Relaxed crystal structures

Mg3BeSe4 (I-42m), relaxed in HSE06+D3:
{"group": "I-42m", "cell": {"a": 5.691, "c": 11.249}, "sites": [["Mg", "2a", 0, 0, 0], ["Mg", "4d", 0, 0.5, 0.25], ["Be", "2b", 0, 0, 0.5], ["Se", "8i", 0.2258, 0.2258, 0.3849]]}
